Relaxed structures: amorphous SiO2/HfO2 with an oxide layer of 75% Cs and 25% Na

Each slab has the added oxide between SiO2 below and HfO2 above. Learned potentials melted, quenched and relaxed it. DFT then relaxed only its middle, for up to 12 steps.

A slab (Cs6Hf24Na2O100Si24), relaxed in r2SCAN:
156
Lattice="10.5 0 0 0 10.5 0 0 0 30" pbc="T T F"
O 5.563 3.87 5.269
O 8.309 4.967 5.283
O 2.836 3.386 5.503
O 0.028 6.51 5.542
O 0.514 9.245 5.658
O 0.252 3.848 5.766
O 1.137 1.319 5.961
Si 7.028 4.199 5.971
Si 9.777 5.136 6.005
Si 4.324 3.213 6.145
O 6.629 0.207 6.163
O 9.182 0.542 6.182
O 7.637 2.713 6.179
Si 1.472 2.885 6.239
O 4.456 1.588 6.274
O 4.326 9.26 6.322
Si 0.607 7.782 6.373
Si 0.201 0.11 6.494
Si 5.103 0.162 6.715
Si 7.81 1.194 6.679
O 2.194 7.564 6.691
O 6.644 5.121 7.266
Si 3.623 8.075 7.261
O 4.559 6.758 7.475
O 4.365 4.037 7.567
O 9.522 5.233 7.592
O 10.154 7.907 7.696
O 1.792 2.909 7.831
Si 5.218 5.362 8.034
O 0.399 10.289 8.115
O 5.194 0.178 8.323
O 7.838 1.337 8.28
O 3.38 8.829 8.687
Si 10.381 8.952 8.928
O 10.11 2.821 9.02
Si 8.646 5.441 9.019
Si 1.083 3.491 9.152
O 7.912 3.98 9.24
Si 8.546 2.475 9.259
O 1.361 5.09 9.271
O 7.535 6.647 9.319
Si 4.602 9.615 9.429
O 5.169 5.085 9.603
Na 4.243 2.424 9.703
O 0.898 7.862 9.747
O 5.735 8.514 9.691
O 9.341 9.441 10.021
O 9.702 5.782 10.212
Si 0.757 6.315 10.279
O 1.815 2.737 10.395
Si 6.748 7.538 10.485
O 4.065 0.004 10.645
O 8.342 1.766 10.659
Si 5.303 5.135 11.236
O 5.901 6.594 11.495
O 7.563 8.45 11.499
Si 9.087 9 11.628
O 1.548 6.1 11.66
O 6.353 4.048 11.782
O 3.853 4.88 11.837
O 5.237 1.796 12.037
Si 1.498 2.416 11.969
Si 8.898 1.489 12.133
Si 4.108 0.598 12.21
O 10.456 1.979 12.233
O 10.063 7.992 12.271
O 2.586 1.291 12.369
O 8.943 10.415 12.462
Si 2.481 5.2 12.69
O 1.722 3.75 12.825
Si 6.244 2.833 12.909
O 7.79 2.191 13.081
O 4.355 10.073 13.337
Cs 1.969 8.566 13.721
O 2.72 5.799 14.111
O 5.701 3.229 14.317
Cs 9.437 6.156 14.822
Cs 6.505 0.137 15.215
Cs 3.215 2.147 15.255
Cs 5.569 6.021 15.429
Cs 10.192 0.449 15.631
O 0.836 3.189 16.295
Na 1.984 5.745 16.254
O 0.853 7.978 16.296
O 7.805 8.098 16.278
O 9.355 1.777 18.023
O 2.72 1.941 18.112
O 6.067 1.919 18.118
O 2.681 4.44 18.135
O 2.788 7.129 18.083
O 5.872 7.156 18.124
Hf 1.013 8.411 18.13
Hf 7.64 8.412 18.125
O 2.67 9.688 18.118
O 5.958 9.68 18.102
Hf 0.819 3.113 18.18
O 6.064 4.399 18.184
O 9.484 4.364 18.178
O 9.592 9.398 18.188
Hf 7.807 3.028 18.597
Hf 4.353 3.075 18.651
Hf 4.314 8.347 18.662
O 0.644 6.827 19.353
O 8.021 6.808 19.368
Hf 9.564 0.387 19.631
Hf 2.56 5.759 19.649
Hf 6.098 5.789 19.643
Hf 2.518 0.543 19.666
Hf 6.092 0.495 19.696
O 0.766 1.603 19.674
Hf 9.599 5.591 19.74
O 4.346 1.66 20.037
O 7.811 1.658 20.025
O 0.873 4.403 20.123
O 4.317 6.902 20.079
O 0.873 9.633 20.114
O 7.754 9.635 20.078
O 4.327 4.408 20.158
O 7.789 4.375 20.181
O 4.332 9.656 20.178
O 2.567 0.293 21.801
O 6.072 0.29 21.8
O 9.57 0.294 21.801
O 2.576 5.543 21.814
O 6.075 5.542 21.814
O 9.577 5.547 21.82
O 2.571 3.016 22.006
O 6.074 3.015 22.003
O 9.573 3.019 22.009
O 2.575 8.263 21.998
O 6.073 8.261 21.999
O 9.574 8.266 22.007
Hf 0.824 4.134 22.302
Hf 4.323 4.131 22.294
Hf 7.823 4.133 22.3
Hf 0.825 9.381 22.283
Hf 4.324 9.38 22.281
Hf 7.822 9.379 22.285
Hf 2.57 1.541 23.389
Hf 6.071 1.541 23.388
Hf 9.57 1.541 23.39
Hf 2.577 6.797 23.396
Hf 6.074 6.795 23.397
Hf 9.576 6.798 23.403
O 0.819 0.246 23.758
O 4.322 0.248 23.752
O 7.82 0.247 23.757
O 0.821 2.688 23.823
O 4.321 2.689 23.818
O 7.82 2.688 23.822
O 0.831 5.5 23.778
O 4.327 5.5 23.769
O 7.824 5.5 23.775
O 0.828 7.944 23.816
O 4.325 7.945 23.817
O 7.822 7.943 23.818

A slab (Cs6Hf24Na2O100Si24), relaxed in r2SCAN:
156
Lattice="10.5 0 0 0 10.5 0 0 0 30" pbc="T T F"
O 8.124 0.929 5.353
O 7.974 6.078 5.497
O 0.269 1.223 5.625
O 9.106 3.44 5.553
O 7.489 8.835 5.57
O 5.513 0.102 5.666
Si 9.298 1.867 5.991
Si 7.098 10.354 6.014
O 2.879 0.58 6.165
O 4.642 2.486 6.258
Si 8.251 4.642 6.275
O 5.643 7.14 6.29
Si 7.268 7.373 6.25
O 1.047 9.253 6.429
Si 1.318 0.357 6.545
Si 4.408 0.924 6.549
O 6.774 4.021 6.475
O 4.247 4.987 6.512
O 2.831 7.26 6.609
Si 5.257 3.793 6.944
Si 4.265 6.544 6.932
Si 1.547 7.996 7.336
O 7.22 0.104 7.626
O 9.171 1.807 7.611
O 0.276 7.023 7.618
O 9.016 5.047 7.665
O 8.074 7.434 7.684
O 4.71 0.629 8.139
O 1.049 0.831 8.082
Si 9.333 6.546 8.238
O 5.75 8.758 8.443
O 5.366 3.629 8.557
O 4.401 6.579 8.554
O 2.059 8.61 8.743
Si 6.03 10.327 8.68
Si 10.263 1.562 8.763
O 2.837 3.448 9.116
O 0.229 2.921 9.502
Si 5.164 7.664 9.462
Si 4.291 3.826 9.74
O 9.622 0.509 9.836
O 9.419 6.461 9.835
O 6.316 0.316 10.178
Si 1.679 3.066 10.206
O 6.35 6.978 10.259
Si 2.506 8.422 10.292
O 4.137 8.485 10.407
O 4.007 5.17 10.62
O 2.105 6.946 10.782
O 4.863 2.81 10.887
O 2.005 1.687 10.975
Na 4.107 0.46 11.149
O 9.937 8.609 11.091
O 2.055 9.665 11.194
Si 9.57 10.161 11.225
O 1.636 4.295 11.25
O 6.884 4.631 11.356
Si 9.642 7.004 11.389
Si 2.618 5.577 11.466
Si 6.754 6.248 11.629
Si 6.727 0.531 11.784
Si 5.998 3.381 11.927
O 8.136 10.266 11.944
Si 1.663 0.494 12.102
O 7.039 2.148 12.066
O 8.135 6.905 12.095
O 0.045 0.438 12.27
O 0.1 6.212 12.329
O 5.608 0.035 12.738
O 5.663 6.482 12.789
Cs 9.666 3.482 12.874
O 3.141 5.648 12.99
O 5.25 3.935 13.255
O 2.447 0.694 13.415
Si 4.656 5.474 13.63
Cs 7.15 8.871 14.742
O 4.728 5.768 15.147
Cs 4.454 1.58 15.265
Cs 0.676 5.471 15.612
Cs 0.573 0.655 15.876
Cs 7.515 5.349 15.9
O 9.344 3.048 16.517
O 9.321 7.849 16.484
O 2.392 3.066 16.615
Na 3.52 5.465 16.851
O 1.347 6.452 18.193
Hf 9.158 8.164 18.32
O 4.305 1.7 18.414
O 7.421 1.728 18.426
Hf 9.157 3.022 18.402
O 7.374 6.948 18.364
O 7.491 9.465 18.398
Hf 2.56 2.994 18.496
O 4.281 4.232 18.503
O 7.475 4.263 18.49
O 4.165 6.927 18.451
O 0.637 9.161 18.508
O 4.098 9.398 18.487
O 0.6 3.806 18.646
Hf 2.412 7.997 18.927
Hf 5.818 8.131 18.945
Hf 5.869 2.874 19.022
O 9.622 1.284 19.449
O 2.111 1.263 19.536
O 9.515 6.636 19.678
Hf 4.067 0.313 19.919
Hf 7.641 0.307 19.915
Hf 0.693 5.401 19.899
Hf 0.563 0.02 20.023
Hf 7.687 5.613 19.988
Hf 4.145 5.562 20.069
O 5.853 1.434 20.399
O 2.477 4.182 20.403
O 9.291 4.234 20.436
O 2.411 6.74 20.447
O 5.872 6.745 20.38
O 5.867 9.469 20.445
O 5.876 4.228 20.528
O 2.401 9.431 20.489
O 9.264 9.457 20.45
O 0.616 0.107 22.122
O 4.116 0.115 22.119
O 7.616 0.115 22.121
O 0.62 5.357 22.126
O 4.117 5.366 22.123
O 7.616 5.367 22.126
O 0.618 2.832 22.316
O 4.117 2.84 22.319
O 7.62 2.841 22.314
O 0.617 8.081 22.307
O 4.118 8.088 22.321
O 7.616 8.088 22.319
Hf 2.367 3.953 22.609
Hf 5.868 3.957 22.604
Hf 9.371 3.955 22.608
Hf 2.366 9.202 22.6
Hf 5.866 9.205 22.606
Hf 9.368 9.204 22.602
Hf 0.616 1.364 23.707
Hf 4.116 1.367 23.705
Hf 7.617 1.371 23.703
Hf 0.617 6.619 23.705
Hf 4.116 6.617 23.71
Hf 7.616 6.62 23.71
O 2.365 0.072 24.072
O 5.864 0.077 24.075
O 9.366 0.074 24.074
O 2.365 2.514 24.137
O 5.869 2.517 24.129
O 9.367 2.516 24.134
O 2.37 5.324 24.08
O 5.865 5.326 24.078
O 9.367 5.326 24.079
O 2.362 7.766 24.131
O 5.867 7.768 24.138
O 9.371 7.769 24.13

A slab (Cs6Hf24Na2O100Si24), relaxed in r2SCAN:
156
Lattice="10.5 0 0 0 10.5 0 0 0 30" pbc="T T F"
O 7.371 4.934 5.347
O 4.651 5.591 5.319
O 6.246 7.569 5.533
O 1.428 1.684 5.594
O 9.384 2.866 5.589
O 2.756 3.813 5.555
Si 6.162 5.963 5.836
O 9.777 0.232 5.858
O 4.251 1.66 6.021
Si 3.29 5.213 6.137
O 2.093 6.323 6.15
Si 10.389 1.69 6.162
Si 2.782 2.344 6.243
O 6.855 2.518 6.198
Si 8.045 3.649 6.175
O 6.211 10.37 6.16
O 8.3 8.687 6.307
O 0.492 8.458 6.497
Si 6.706 8.83 6.479
Si 5.757 1.38 6.634
Si 9.676 9.382 6.742
Si 1.117 7.121 7.188
O 6.214 5.723 7.441
O 8.59 4.231 7.615
O 3.717 4.89 7.668
O 10.267 6.33 7.674
O 10.495 1.789 7.794
O 2.528 2.356 7.861
O 6.161 8.542 7.976
O 5.701 1.542 8.247
O 9.468 9.701 8.313
Si 9.78 4.975 8.44
O 0.676 4.146 8.479
Si 5.046 5.304 8.473
O 2.06 7.514 8.459
Si 1.121 2.605 8.635
O 5.577 4.032 9.349
O 4.804 6.657 9.335
Si 5.496 8.143 9.388
Si 5.608 2.396 9.595
O 4.468 9.359 9.763
O 9.111 5.44 9.86
Si 9.683 9.585 9.879
Si 1.58 7.896 10.013
O 1.445 2.067 10.119
O 0.782 9.319 10.051
O 4.189 2.051 10.241
O 9.003 8.186 10.365
O 6.85 1.966 10.524
O 9.086 0.375 10.611
O 0.633 6.735 10.649
O 6.468 8.052 10.682
Si 9.507 6.723 10.81
Si 2.815 1.79 11.016
O 2.752 8.076 11.101
Si 3.718 9.375 11.219
O 2.858 0.218 11.465
Si 7.875 1.097 11.518
Si 6.391 8.837 12.12
O 7.056 10.283 12.053
O 2.679 2.845 12.186
O 8.951 6.437 12.296
O 4.787 9.061 12.403
O 8.433 2.021 12.64
Cs 0.003 3.958 12.642
Cs 6.11 4.315 12.58
O 7.044 7.9 13.267
Si 8.472 7.188 13.726
Si 3.204 2.934 13.794
Cs 0.29 0.237 13.867
O 4.428 1.953 13.951
O 3.55 4.491 14.155
O 9.578 8.161 14.325
O 1.742 2.84 14.545
O 8.315 6.123 14.935
O 0.996 6.121 15.573
Na 5.559 1.124 15.722
Cs 3.361 8.165 15.658
Hf 2.258 4.421 15.894
Hf 9.932 7.035 16.176
Cs 6.354 4.37 16.358
O 1.434 0.524 16.472
O 3.257 2.745 16.654
O 3.72 5.429 16.78
O 10.392 8.791 16.901
Si 2.761 1.287 17.023
Na 9.471 2.375 17.042
O 4.041 0.279 17.106
O 7.21 1.325 17.331
O 0.796 3.984 17.267
O 9.561 6.453 18.209
Hf 0.695 9.983 18.218
O 2.271 1.177 18.648
O 5.572 6.622 18.602
O 2.462 8.993 18.562
O 9.625 0.729 18.651
Hf 7.579 0.191 18.832
Hf 3.862 5.507 18.77
O 2.037 6.268 18.767
Hf 0.255 4.881 18.908
O 5.826 9.636 18.933
O 9.132 3.629 19.009
Hf 3.971 10.244 19.164
O 3.599 3.682 19.408
O 7.951 8.746 19.551
O 0.357 8.74 19.891
Cs 6.412 3.716 20.011
Hf 5.938 7.792 20.113
Hf 9.274 7.421 20.156
Hf 2.18 7.692 20.221
Hf 9.652 2.139 20.251
Hf 2.433 2.381 20.311
O 0.783 3.545 20.316
O 7.777 1.205 20.538
O 4.035 8.717 20.468
O 0.748 1.03 20.747
O 3.989 1.063 20.674
O 0.468 6.27 20.698
O 3.986 6.279 20.685
O 7.54 6.452 20.716
O 5.84 2.293 22.347
O 9.349 2.297 22.345
O 2.346 7.544 22.349
O 5.844 7.544 22.349
O 9.347 7.547 22.346
O 2.346 2.295 22.353
O 2.344 5.022 22.543
O 5.841 5.023 22.538
O 9.343 5.025 22.539
O 2.347 10.27 22.541
O 5.842 10.273 22.545
O 9.346 10.276 22.541
Hf 0.597 0.893 22.834
Hf 4.094 0.891 22.838
Hf 7.594 0.89 22.832
Hf 0.593 6.141 22.832
Hf 4.093 6.142 22.834
Hf 7.593 6.142 22.832
Hf 2.344 3.557 23.934
Hf 5.842 3.556 23.928
Hf 9.344 3.555 23.927
Hf 2.344 8.806 23.932
Hf 5.844 8.805 23.933
Hf 9.345 8.808 23.929
O 0.594 2.267 24.304
O 4.095 2.268 24.307
O 7.595 2.267 24.298
O 0.595 7.518 24.301
O 4.094 7.517 24.304
O 7.595 7.517 24.301
O 0.592 4.708 24.358
O 4.094 4.709 24.36
O 7.591 4.706 24.354
O 0.595 9.96 24.358
O 4.093 9.958 24.365
O 7.594 9.958 24.358

A slab (Cs6Hf24Na2O100Si24), relaxed in r2SCAN:
156
Lattice="10.5 0 0 0 10.5 0 0 0 30" pbc="T T F"
O 0.847 8.879 5.138
O 0.932 1.259 5.354
O 0.265 6.257 5.465
O 2.784 7.264 5.481
Si 1.23 7.497 5.909
Si 0.783 10.255 5.989
O 1.045 3.868 6.059
O 8.918 4.305 6.127
O 5.348 8.243 6.091
O 4.71 5.647 6.218
Si 4.135 7.156 6.338
Si 10.377 4.962 6.372
Si 1.398 2.364 6.483
O 9.794 10.191 6.586
O 8.168 1.87 6.709
O 2.973 2.084 6.785
O 4.761 0.127 6.875
O 6.418 3.913 6.906
O 2.071 10.156 7.008
Si 7.937 3.423 7.082
O 7.31 9.97 7.091
Si 5.804 9.42 7.159
Si 8.584 0.428 7.333
Si 3.33 0.616 7.414
Si 5.347 4.935 7.534
O 1.03 7.616 7.538
O 0.608 2.029 7.864
O 10.328 5.417 7.934
O 3.703 7.353 7.896
O 4.253 4.157 8.443
O 5.888 6.121 8.556
O 8.192 3.64 8.656
Si 0.256 6.779 8.703
O 5.713 8.797 8.663
O 9.165 0.664 8.855
O 3.46 0.611 9.022
Si 4.938 7.411 8.953
Si 10.472 1.502 9.271
O 9.596 7.636 9.416
O 2.017 3.888 9.83
Si 3.656 3.943 9.939
O 1.352 6.486 10.005
O 1.072 0.676 10.128
Si 2.55 0.044 10.226
Si 8.784 3.763 10.192
O 2.342 8.945 10.18
O 9.909 2.545 10.34
O 9.949 4.949 10.286
O 4.728 7.477 10.534
O 4.386 2.657 10.589
O 5.972 0.4 10.716
Si 0.974 4.765 10.78
O 8.319 9.392 10.882
O 3.953 5.153 10.952
Si 9.189 7.984 11.018
Si 1.635 7.803 11.077
Na 6.747 5.849 11.185
O 7.668 3.891 11.258
Si 4.809 1.334 11.407
O 3.386 0.492 11.553
O 0.227 8.323 11.633
Si 7.267 10.343 11.588
Si 4.15 6.563 11.773
O 8.437 6.959 11.896
O 2.684 7.231 12.142
O 7.937 1.21 12.253
O 1.23 4.647 12.293
O 5.349 1.749 12.907
O 5.115 6.371 12.974
Cs 0.34 1.723 13.11
O 6.607 9.963 13.094
Si 6.796 1.103 13.463
Cs 3.348 4.139 14.086
Cs 7.562 4.84 14.279
O 7.168 1.659 14.872
O 10.115 0.888 15.62
Cs 5.377 8.03 15.574
Cs 10.162 8.482 16.177
O 4.876 5.291 16.329
Hf 8.568 1.422 16.531
Cs 4.759 1.655 16.636
O 8.037 3.345 16.978
O 2.635 6.597 17.097
O 7.533 10.309 17.057
O 2.823 3.813 17.198
Si 3.604 5.271 17.254
O 9 1.435 18.61
O 0.944 8.507 18.812
O 6.434 1.741 18.944
O 1.221 1.803 18.915
Hf 7.76 3.497 18.906
O 8.84 5.362 18.903
O 8.784 8.509 18.914
O 1 5.132 18.992
O 6.394 5.118 18.982
O 3.699 5.346 18.969
O 6.269 8.566 18.963
Hf 2.064 6.919 19.076
Na 2.161 10.322 19.057
Hf 7.649 10.29 19.078
Hf 2.171 3.478 19.154
Hf 7.62 6.901 19.464
O 4.139 0.056 19.83
O 3.529 7.689 20.101
O 3.889 3.141 20.188
Hf 10.307 1.557 20.375
O 9.123 3.313 20.427
Hf 5.101 4.984 20.449
Hf 5.198 1.609 20.501
Hf 10.14 5.147 20.512
Hf 10.229 8.685 20.477
Hf 5.016 8.829 20.483
O 9.059 10.399 20.582
O 6.139 6.835 20.942
O 1.016 6.861 20.929
O 8.961 6.917 20.919
O 6.339 3.438 20.961
O 1.095 3.458 20.97
O 1.012 10.363 20.973
O 6.428 10.418 20.959
O 5.143 1.653 22.605
O 10.39 1.652 22.602
O 5.138 5.145 22.608
O 10.387 5.145 22.609
O 5.141 8.644 22.609
O 10.39 8.642 22.607
O 2.416 1.648 22.802
O 7.667 1.647 22.797
O 2.413 5.147 22.811
O 7.665 5.146 22.805
O 2.416 8.644 22.805
O 7.666 8.645 22.802
Hf 1.301 3.396 23.095
Hf 6.55 3.396 23.09
Hf 1.301 6.896 23.098
Hf 6.551 6.894 23.092
Hf 1.304 10.396 23.089
Hf 6.554 10.397 23.091
Hf 3.888 1.647 24.189
Hf 9.138 1.647 24.186
Hf 3.887 5.145 24.194
Hf 9.136 5.145 24.192
Hf 3.887 8.645 24.193
Hf 9.136 8.645 24.19
O 2.738 3.394 24.621
O 5.179 3.396 24.564
O 7.988 3.395 24.615
O 10.43 3.395 24.566
O 2.738 6.898 24.625
O 5.178 6.895 24.562
O 7.988 6.897 24.618
O 10.428 6.896 24.568
O 2.741 10.397 24.616
O 5.181 10.398 24.561
O 7.991 10.398 24.615
O 10.43 10.399 24.556
